Relaxed structures from a DFT study of the reaction MoCl5 → MoCl4* + Cl* (dissociative adsorption) on bare Cu(110)

They can include metastable forms and reference structures, such as a clean host or a free molecule. Learned potentials proposed many of the starting structures, and made any amorphous part.

A slab (Cu72), relaxed in r2SCAN+rVV10 with the first 24 atoms held:
72
Lattice="10.07 0 0 0 10.6809 0 0 0 25" pbc="T T F"
Cu 1.259 1.78 6
Cu 3.776 1.78 6
Cu 6.294 1.78 6
Cu 8.811 1.78 6
Cu 1.259 5.34 6
Cu 3.776 5.34 6
Cu 6.294 5.34 6
Cu 8.811 5.34 6
Cu 1.259 8.901 6
Cu 3.776 8.901 6
Cu 6.294 8.901 6
Cu 8.811 8.901 6
Cu 0 0 7.259
Cu 2.518 0 7.259
Cu 5.035 0 7.259
Cu 7.552 0 7.259
Cu 0 3.56 7.259
Cu 2.518 3.56 7.259
Cu 5.035 3.56 7.259
Cu 7.552 3.56 7.259
Cu 0 7.121 7.259
Cu 2.518 7.121 7.259
Cu 5.035 7.121 7.259
Cu 7.552 7.121 7.259
Cu 1.259 1.781 8.522
Cu 3.776 1.78 8.522
Cu 6.293 1.78 8.522
Cu 8.812 1.781 8.522
Cu 1.26 5.341 8.522
Cu 3.775 5.34 8.523
Cu 6.293 5.341 8.522
Cu 8.811 5.34 8.521
Cu 1.259 8.901 8.522
Cu 3.775 8.902 8.522
Cu 6.293 8.901 8.522
Cu 8.81 8.9 8.521
Cu 0 -0.001 9.766
Cu 2.517 0 9.766
Cu 5.033 0 9.766
Cu 7.552 0 9.766
Cu 2.517 3.56 9.766
Cu 5.035 3.559 9.766
Cu 7.553 3.56 9.765
Cu 10.069 3.561 9.765
Cu 0 7.12 9.766
Cu 2.517 7.12 9.767
Cu 5.034 7.121 9.766
Cu 7.551 7.12 9.766
Cu 1.258 1.78 11.081
Cu 3.777 1.78 11.082
Cu 6.294 1.779 11.084
Cu 8.811 1.78 11.081
Cu 1.258 5.34 11.082
Cu 3.776 5.34 11.083
Cu 6.295 5.341 11.082
Cu 8.812 5.341 11.081
Cu 1.26 8.9 11.083
Cu 3.776 8.901 11.082
Cu 6.293 8.901 11.08
Cu 8.812 8.899 11.081
Cu 0 0 12.218
Cu 2.518 0.001 12.219
Cu 0 3.561 12.216
Cu 2.516 3.559 12.217
Cu 5.036 3.561 12.219
Cu 7.553 3.56 12.215
Cu 0.002 7.12 12.218
Cu 2.519 7.119 12.218
Cu 5.036 7.121 12.215
Cu 7.553 7.121 12.218
Cu 5.035 10.679 12.217
Cu 7.553 10.679 12.216

A slab (Cl5Cu72Mo, net moment 2.8 μB), relaxed in r2SCAN+rVV10 with the first 24 atoms held:
78
Lattice="10.07 0 0 0 10.6809 0 0 0 25" pbc="T T F"
Cu 1.259 1.78 6
Cu 3.776 1.78 6
Cu 6.294 1.78 6
Cu 8.811 1.78 6
Cu 1.259 5.34 6
Cu 3.776 5.34 6
Cu 6.294 5.34 6
Cu 8.811 5.34 6
Cu 1.259 8.901 6
Cu 3.776 8.901 6
Cu 6.294 8.901 6
Cu 8.811 8.901 6
Cu 0 0 7.259
Cu 2.518 0 7.259
Cu 5.035 0 7.259
Cu 7.552 0 7.259
Cu 0 3.56 7.259
Cu 2.518 3.56 7.259
Cu 5.035 3.56 7.259
Cu 7.552 3.56 7.259
Cu 0 7.121 7.259
Cu 2.518 7.121 7.259
Cu 5.035 7.121 7.259
Cu 7.552 7.121 7.259
Cu 1.255 1.776 8.5
Cu 3.781 1.774 8.493
Cu 6.295 1.775 8.511
Cu 8.81 1.773 8.516
Cu 1.255 5.345 8.5
Cu 3.781 5.347 8.492
Cu 6.295 5.346 8.511
Cu 8.81 5.348 8.516
Cu 1.259 8.901 8.503
Cu 3.779 8.901 8.513
Cu 6.29 8.901 8.504
Cu 8.811 8.901 8.512
Cu 2.519 3.56 9.733
Cu 5.044 3.56 9.742
Cu 10.055 3.56 9.746
Cu 0 0.001 9.794
Cu 2.522 0.006 9.766
Cu 7.557 3.56 9.754
Cu 0 7.12 9.794
Cu 2.522 7.114 9.766
Cu 5.033 7.125 9.799
Cu 7.549 7.123 9.765
Cu 5.033 10.676 9.799
Cu 7.549 10.678 9.765
Cu 1.25 1.801 11.018
Cu 3.781 1.793 11.019
Cu 1.25 5.32 11.018
Cu 3.78 5.327 11.019
Cu 1.258 8.901 11.006
Cu 6.298 8.901 11.03
Cu 6.297 1.78 11.053
Cu 8.813 1.772 11.074
Cu 6.296 5.341 11.053
Cu 8.813 5.348 11.074
Cu 3.758 8.901 11.099
Cu 8.824 8.9 11.076
Cu 2.51 0.04 12.198
Cu 2.519 3.56 12.172
Cu 5.036 3.56 12.184
Cu 7.554 3.561 12.197
Cu 10.066 3.56 12.193
Cu 2.51 7.081 12.198
Cu 7.557 7.125 12.198
Cu 7.558 10.676 12.198
Cu -0.001 0.004 12.285
Cu 5.038 0.003 12.262
Cu 5.038 7.118 12.262
Cu 10.069 7.116 12.284
Cl 1.406 7.166 14.188
Mo 3.277 8.899 14.247
Cl 1.407 10.635 14.189
Cl 5.013 7.189 14.473
Cl 5.011 10.611 14.473
Cl 3.012 8.9 16.541

A slab (Cl5Cu72Mo, net moment 2.8 μB), relaxed in r2SCAN+rVV10 with the first 24 atoms held:
78
Lattice="10.07 0 0 0 10.6809 0 0 0 25" pbc="T T F"
Cu 1.259 1.78 6
Cu 3.776 1.78 6
Cu 6.294 1.78 6
Cu 8.811 1.78 6
Cu 1.259 5.34 6
Cu 3.776 5.34 6
Cu 6.294 5.34 6
Cu 8.811 5.34 6
Cu 1.259 8.901 6
Cu 3.776 8.901 6
Cu 6.294 8.901 6
Cu 8.811 8.901 6
Cu 0 0 7.259
Cu 2.518 0 7.259
Cu 5.035 0 7.259
Cu 7.552 0 7.259
Cu 0 3.56 7.259
Cu 2.518 3.56 7.259
Cu 5.035 3.56 7.259
Cu 7.552 3.56 7.259
Cu 0 7.121 7.259
Cu 2.518 7.121 7.259
Cu 5.035 7.121 7.259
Cu 7.552 7.121 7.259
Cu 1.257 1.775 8.511
Cu 3.771 1.774 8.493
Cu 6.298 1.776 8.5
Cu 8.813 1.773 8.516
Cu 1.257 5.346 8.511
Cu 3.772 5.347 8.492
Cu 6.298 5.345 8.5
Cu 8.813 5.348 8.516
Cu 1.262 8.901 8.505
Cu 3.774 8.901 8.513
Cu 6.293 8.901 8.503
Cu 8.811 8.901 8.512
Cu 2.509 3.56 9.742
Cu 5.033 3.56 9.733
Cu 7.567 3.56 9.746
Cu 5.03 0.006 9.765
Cu 7.552 0.001 9.794
Cu 10.066 3.56 9.754
Cu 0.003 7.123 9.765
Cu 2.519 7.126 9.799
Cu 5.03 7.114 9.765
Cu 7.552 7.12 9.794
Cu 0.003 10.678 9.765
Cu 2.519 10.676 9.8
Cu 3.771 1.793 11.019
Cu 6.302 1.801 11.018
Cu 3.771 5.327 11.018
Cu 6.302 5.32 11.017
Cu 1.254 8.901 11.031
Cu 6.295 8.901 11.006
Cu 1.256 1.78 11.053
Cu 8.809 1.772 11.074
Cu 1.255 5.341 11.052
Cu 8.809 5.349 11.074
Cu 3.793 8.901 11.099
Cu 8.798 8.9 11.076
Cu 5.042 0.04 12.197
Cu 2.515 3.561 12.184
Cu 5.033 3.561 12.172
Cu 7.556 3.561 12.193
Cu 10.067 3.56 12.197
Cu 5.042 7.081 12.197
Cu 10.065 7.125 12.2
Cu 10.064 10.676 12.199
Cu 2.514 0.003 12.263
Cu 7.553 0.004 12.284
Cu 2.514 7.117 12.262
Cu 7.553 7.116 12.285
Cl 6.14 7.166 14.189
Mo 4.269 8.9 14.246
Cl 6.138 10.634 14.191
Cl 2.53 7.192 14.472
Cl 2.537 10.612 14.474
Cl 4.534 8.897 16.541

A slab (Cl5Cu72Mo, net moment 3 μB), relaxed in r2SCAN+rVV10 with the first 24 atoms held:
78
Lattice="10.07 0 0 0 10.6809 0 0 0 25" pbc="T T F"
Cu 1.259 1.78 6
Cu 3.776 1.78 6
Cu 6.294 1.78 6
Cu 8.811 1.78 6
Cu 1.259 5.34 6
Cu 3.776 5.34 6
Cu 6.294 5.34 6
Cu 8.811 5.34 6
Cu 1.259 8.901 6
Cu 3.776 8.901 6
Cu 6.294 8.901 6
Cu 8.811 8.901 6
Cu 0 0 7.259
Cu 2.518 0 7.259
Cu 5.035 0 7.259
Cu 7.552 0 7.259
Cu 0 3.56 7.259
Cu 2.518 3.56 7.259
Cu 5.035 3.56 7.259
Cu 7.552 3.56 7.259
Cu 0 7.121 7.259
Cu 2.518 7.121 7.259
Cu 5.035 7.121 7.259
Cu 7.552 7.121 7.259
Cu 1.262 1.789 8.494
Cu 3.777 1.79 8.511
Cu 6.293 1.787 8.51
Cu 8.807 1.79 8.496
Cu 1.258 5.342 8.518
Cu 3.774 5.341 8.504
Cu 6.295 5.341 8.505
Cu 8.812 5.338 8.518
Cu 1.263 8.891 8.495
Cu 3.777 8.894 8.51
Cu 6.293 8.891 8.511
Cu 8.808 8.892 8.494
Cu 0 0 9.726
Cu 5.035 0 9.747
Cu 7.54 0.004 9.736
Cu 2.53 10.677 9.736
Cu 0 3.553 9.783
Cu 2.512 3.57 9.793
Cu 5.039 3.566 9.756
Cu 7.553 3.567 9.801
Cu 0 7.127 9.781
Cu 2.516 7.114 9.803
Cu 5.031 7.115 9.757
Cu 7.558 7.111 9.794
Cu 1.272 1.744 10.997
Cu 8.81 1.763 11.022
Cu 3.765 5.333 11.048
Cu 6.306 5.349 11.05
Cu 1.26 8.918 11.021
Cu 8.797 8.937 10.996
Cu 3.786 1.775 11.051
Cu 6.299 1.784 11.053
Cu 1.228 5.349 11.09
Cu 8.841 5.331 11.085
Cu 3.771 8.896 11.054
Cu 6.284 8.905 11.053
Cu 0 0 12.171
Cu 5.035 0 12.193
Cu 7.546 0.007 12.185
Cu 0.036 3.473 12.238
Cu 5.048 3.563 12.178
Cu 5.023 7.117 12.18
Cu 10.033 7.207 12.23
Cu 2.523 10.674 12.185
Cu 2.551 3.53 12.255
Cu 7.569 3.545 12.269
Cu 2.501 7.135 12.272
Cu 7.519 7.152 12.26
Cl 1.418 3.294 14.232
Cl 8.699 7.387 14.222
Mo 0.034 5.346 14.304
Cl 8.055 3.94 14.399
Cl 2.084 6.742 14.416
Cl 0.02 5.345 16.61

A slab (Cl5Cu72Mo, net moment 2.8 μB), relaxed in r2SCAN+rVV10 with the first 24 atoms held:
78
Lattice="10.07 0 0 0 10.6809 0 0 0 25" pbc="T T F"
Cu 1.259 1.78 6
Cu 3.776 1.78 6
Cu 6.294 1.78 6
Cu 8.811 1.78 6
Cu 1.259 5.34 6
Cu 3.776 5.34 6
Cu 6.294 5.34 6
Cu 8.811 5.34 6
Cu 1.259 8.901 6
Cu 3.776 8.901 6
Cu 6.294 8.901 6
Cu 8.811 8.901 6
Cu 0 0 7.259
Cu 2.518 0 7.259
Cu 5.035 0 7.259
Cu 7.552 0 7.259
Cu 0 3.56 7.259
Cu 2.518 3.56 7.259
Cu 5.035 3.56 7.259
Cu 7.552 3.56 7.259
Cu 0 7.121 7.259
Cu 2.518 7.121 7.259
Cu 5.035 7.121 7.259
Cu 7.552 7.121 7.259
Cu 1.261 1.78 8.513
Cu 3.773 1.78 8.505
Cu 6.293 1.78 8.512
Cu 8.811 1.78 8.503
Cu 1.263 5.334 8.492
Cu 3.778 5.335 8.511
Cu 6.292 5.333 8.516
Cu 8.807 5.336 8.5
Cu 1.263 8.907 8.492
Cu 3.778 8.906 8.511
Cu 6.292 8.909 8.517
Cu 8.807 8.905 8.5
Cu 0.002 7.121 9.733
Cu 2.526 7.121 9.742
Cu 7.538 7.121 9.746
Cu 2.516 0.005 9.799
Cu 5.032 0.003 9.766
Cu 7.553 0 9.795
Cu 0.005 3.566 9.766
Cu 2.516 3.555 9.799
Cu 5.032 3.557 9.765
Cu 7.553 3.561 9.795
Cu 5.039 7.121 9.755
Cu 0.005 10.675 9.766
Cu 3.781 1.78 11.03
Cu 8.811 1.78 11.007
Cu 1.263 5.354 11.018
Cu 8.802 5.361 11.018
Cu 1.263 8.887 11.018
Cu 8.802 8.88 11.018
Cu 1.241 1.78 11.101
Cu 6.307 1.78 11.076
Cu 3.779 5.341 11.052
Cu 6.296 5.332 11.074
Cu 3.779 8.901 11.053
Cu 6.295 8.909 11.074
Cu 5.039 0.005 12.199
Cu 5.04 3.556 12.199
Cu 10.063 3.601 12.198
Cu 0.001 7.12 12.172
Cu 2.519 7.12 12.184
Cu 5.037 7.12 12.197
Cu 7.548 7.12 12.193
Cu 10.063 10.641 12.199
Cu 2.521 3.564 12.262
Cu 7.552 3.565 12.286
Cu 2.52 10.678 12.262
Cu 7.552 10.676 12.285
Cl 8.96 0.05 14.19
Mo 0.76 1.781 14.249
Cl 8.963 3.518 14.191
Cl 2.49 0.07 14.473
Cl 2.492 3.492 14.473
Cl 0.492 1.782 16.543

A slab (Cl5Cu72Mo, net moment 2.8 μB), relaxed in r2SCAN+rVV10 with the first 24 atoms held:
78
Lattice="10.07 0 0 0 10.6809 0 0 0 25" pbc="T T F"
Cu 1.259 1.78 6
Cu 3.776 1.78 6
Cu 6.294 1.78 6
Cu 8.811 1.78 6
Cu 1.259 5.34 6
Cu 3.776 5.34 6
Cu 6.294 5.34 6
Cu 8.811 5.34 6
Cu 1.259 8.901 6
Cu 3.776 8.901 6
Cu 6.294 8.901 6
Cu 8.811 8.901 6
Cu 0 0 7.259
Cu 2.518 0 7.259
Cu 5.035 0 7.259
Cu 7.552 0 7.259
Cu 0 3.56 7.259
Cu 2.518 3.56 7.259
Cu 5.035 3.56 7.259
Cu 7.552 3.56 7.259
Cu 0 7.121 7.259
Cu 2.518 7.121 7.259
Cu 5.035 7.121 7.259
Cu 7.552 7.121 7.259
Cu 1.256 1.78 8.533
Cu 3.776 1.78 8.502
Cu 6.291 1.78 8.514
Cu 8.817 1.78 8.509
Cu 1.252 5.337 8.482
Cu 3.78 5.342 8.489
Cu 6.297 5.332 8.51
Cu 8.811 5.329 8.511
Cu 1.252 8.905 8.483
Cu 3.78 8.899 8.489
Cu 6.297 8.909 8.51
Cu 8.811 8.912 8.511
Cu 10.055 7.121 9.736
Cu 0.005 0.011 9.806
Cu 5.034 0.001 9.793
Cu 7.556 0.009 9.763
Cu 0.005 3.55 9.806
Cu 2.51 3.568 9.751
Cu 5.034 3.56 9.793
Cu 7.556 3.552 9.763
Cu 2.512 7.121 9.757
Cu 5.059 7.121 9.77
Cu 7.549 7.121 9.75
Cu 2.51 10.674 9.751
Cu 3.773 1.78 11.005
Cu 8.813 1.78 11.049
Cu 8.804 5.335 11.042
Cu 1.249 5.372 11.001
Cu 3.792 5.374 10.979
Cu 1.25 8.87 11.001
Cu 3.792 8.868 10.979
Cu 8.805 8.907 11.042
Cu 6.281 1.78 11.08
Cu 6.289 5.338 11.065
Cu 6.289 8.903 11.064
Cu 1.277 1.78 11.151
Cu 7.538 3.562 12.194
Cu 2.538 3.657 12.153
Cu 7.56 7.121 12.182
Cu 10.053 7.12 12.171
Cu 2.538 10.585 12.153
Cu 7.539 10.679 12.194
Cu 5.027 3.566 12.279
Cu 10.061 3.593 12.278
Cu 2.492 7.12 12.255
Cu 5.065 7.121 12.281
Cu 10.063 10.648 12.278
Cu 5.028 10.675 12.277
Mo 1.677 1.784 13.92
Cl 3.765 7.127 14.09
Cl 3.52 0.116 14.201
Cl 3.517 3.456 14.203
Cl 0.024 0.104 14.515
Cl 0.02 3.464 14.513

A slab (Cl5Cu72Mo, net moment 3 μB), relaxed in r2SCAN+rVV10 with the first 24 atoms held:
78
Lattice="10.07 0 0 0 10.6809 0 0 0 25" pbc="T T F"
Cu 1.259 1.78 6
Cu 3.776 1.78 6
Cu 6.294 1.78 6
Cu 8.811 1.78 6
Cu 1.259 5.34 6
Cu 3.776 5.34 6
Cu 6.294 5.34 6
Cu 8.811 5.34 6
Cu 1.259 8.901 6
Cu 3.776 8.901 6
Cu 6.294 8.901 6
Cu 8.811 8.901 6
Cu 0 0 7.259
Cu 2.518 0 7.259
Cu 5.035 0 7.259
Cu 7.552 0 7.259
Cu 0 3.56 7.259
Cu 2.518 3.56 7.259
Cu 5.035 3.56 7.259
Cu 7.552 3.56 7.259
Cu 0 7.121 7.259
Cu 2.518 7.121 7.259
Cu 5.035 7.121 7.259
Cu 7.552 7.121 7.259
Cu 1.254 1.78 8.536
Cu 3.775 1.78 8.498
Cu 6.298 1.78 8.502
Cu 8.815 1.78 8.503
Cu 1.248 5.34 8.492
Cu 3.781 5.339 8.493
Cu 6.3 5.332 8.516
Cu 8.81 5.332 8.516
Cu 1.248 8.902 8.492
Cu 3.781 8.903 8.493
Cu 6.3 8.909 8.516
Cu 8.81 8.909 8.516
Cu 2.517 7.121 9.723
Cu 5.066 7.121 9.741
Cu 0.007 -0.001 9.809
Cu 7.559 0.002 9.79
Cu 0.007 3.561 9.809
Cu 2.51 3.575 9.754
Cu 5.029 3.573 9.792
Cu 7.559 3.558 9.79
Cu 7.551 7.121 9.764
Cu 10.039 7.121 9.75
Cu 2.51 10.667 9.755
Cu 5.029 10.668 9.792
Cu 3.76 1.78 10.999
Cu 6.247 1.78 10.983
Cu 8.845 1.78 11.001
Cu 1.243 5.373 11.008
Cu 3.8 5.385 11.004
Cu 1.243 8.869 11.008
Cu 3.8 8.857 11.005
Cu 1.289 1.78 11.144
Cu 6.304 5.312 11.092
Cu 8.787 5.308 11.091
Cu 6.305 8.929 11.092
Cu 8.787 8.933 11.091
Cu 2.541 3.67 12.165
Cu 2.516 7.121 12.169
Cu 5.053 7.12 12.193
Cu 7.548 7.12 12.204
Cu 10.053 7.121 12.185
Cu 2.541 10.571 12.165
Cu 7.538 0.071 12.283
Cu 7.537 3.49 12.283
Cu 0.015 3.58 12.287
Cu 5.008 3.57 12.282
Cu 0.015 10.661 12.287
Cu 5.008 10.671 12.282
Cl 6.962 1.78 13.763
Mo 1.705 1.78 13.924
Cl 3.534 0.095 14.224
Cl 3.534 3.465 14.223
Cl 0.084 0.083 14.528
Cl 0.085 3.48 14.529

A slab (Cl5Cu72Mo, net moment 2.8 μB), relaxed in r2SCAN+rVV10 with the first 24 atoms held:
78
Lattice="10.07 0 0 0 10.6809 0 0 0 25" pbc="T T F"
Cu 1.259 1.78 6
Cu 3.776 1.78 6
Cu 6.294 1.78 6
Cu 8.811 1.78 6
Cu 1.259 5.34 6
Cu 3.776 5.34 6
Cu 6.294 5.34 6
Cu 8.811 5.34 6
Cu 1.259 8.901 6
Cu 3.776 8.901 6
Cu 6.294 8.901 6
Cu 8.811 8.901 6
Cu 0 0 7.259
Cu 2.518 0 7.259
Cu 5.035 0 7.259
Cu 7.552 0 7.259
Cu 0 3.56 7.259
Cu 2.518 3.56 7.259
Cu 5.035 3.56 7.259
Cu 7.552 3.56 7.259
Cu 0 7.121 7.259
Cu 2.518 7.121 7.259
Cu 5.035 7.121 7.259
Cu 7.552 7.121 7.259
Cu 1.259 1.78 8.502
Cu 3.779 1.78 8.533
Cu 6.288 1.78 8.509
Cu 8.814 1.78 8.514
Cu 1.255 5.342 8.489
Cu 3.783 5.336 8.483
Cu 6.294 5.329 8.511
Cu 8.808 5.332 8.51
Cu 1.255 8.899 8.489
Cu 3.783 8.905 8.483
Cu 6.294 8.912 8.511
Cu 8.808 8.909 8.51
Cu 5.049 7.121 9.736
Cu 0 0 9.793
Cu 5.03 0.01 9.806
Cu 7.549 0.009 9.763
Cu 5.03 3.55 9.806
Cu 0 3.56 9.793
Cu 2.525 3.567 9.751
Cu 7.549 3.552 9.763
Cu 2.523 7.121 9.757
Cu 7.556 7.121 9.751
Cu 10.046 7.121 9.771
Cu 2.525 10.674 9.751
Cu 1.262 1.78 11.005
Cu 6.292 1.78 11.05
Cu 6.301 5.335 11.042
Cu 1.243 5.374 10.979
Cu 3.785 5.371 11.001
Cu 1.243 8.867 10.979
Cu 3.785 8.87 11.002
Cu 6.3 8.907 11.043
Cu 3.758 1.78 11.15
Cu 8.824 1.78 11.08
Cu 8.816 5.338 11.065
Cu 8.816 8.903 11.065
Cu 7.566 3.562 12.195
Cu 2.497 3.657 12.154
Cu 5.052 7.12 12.171
Cu 7.545 7.121 12.183
Cu 2.497 10.585 12.154
Cu 7.566 10.679 12.195
Cu 0.007 3.567 12.278
Cu 5.043 3.593 12.278
Cu 2.544 7.12 12.255
Cu 10.04 7.12 12.282
Cu 5.043 10.648 12.278
Cu 0.007 10.675 12.278
Mo 3.352 1.781 13.919
Cl 1.272 7.122 14.092
Cl 1.514 0.11 14.204
Cl 1.515 3.453 14.205
Cl 5.007 0.102 14.515
Cl 5.008 3.462 14.516
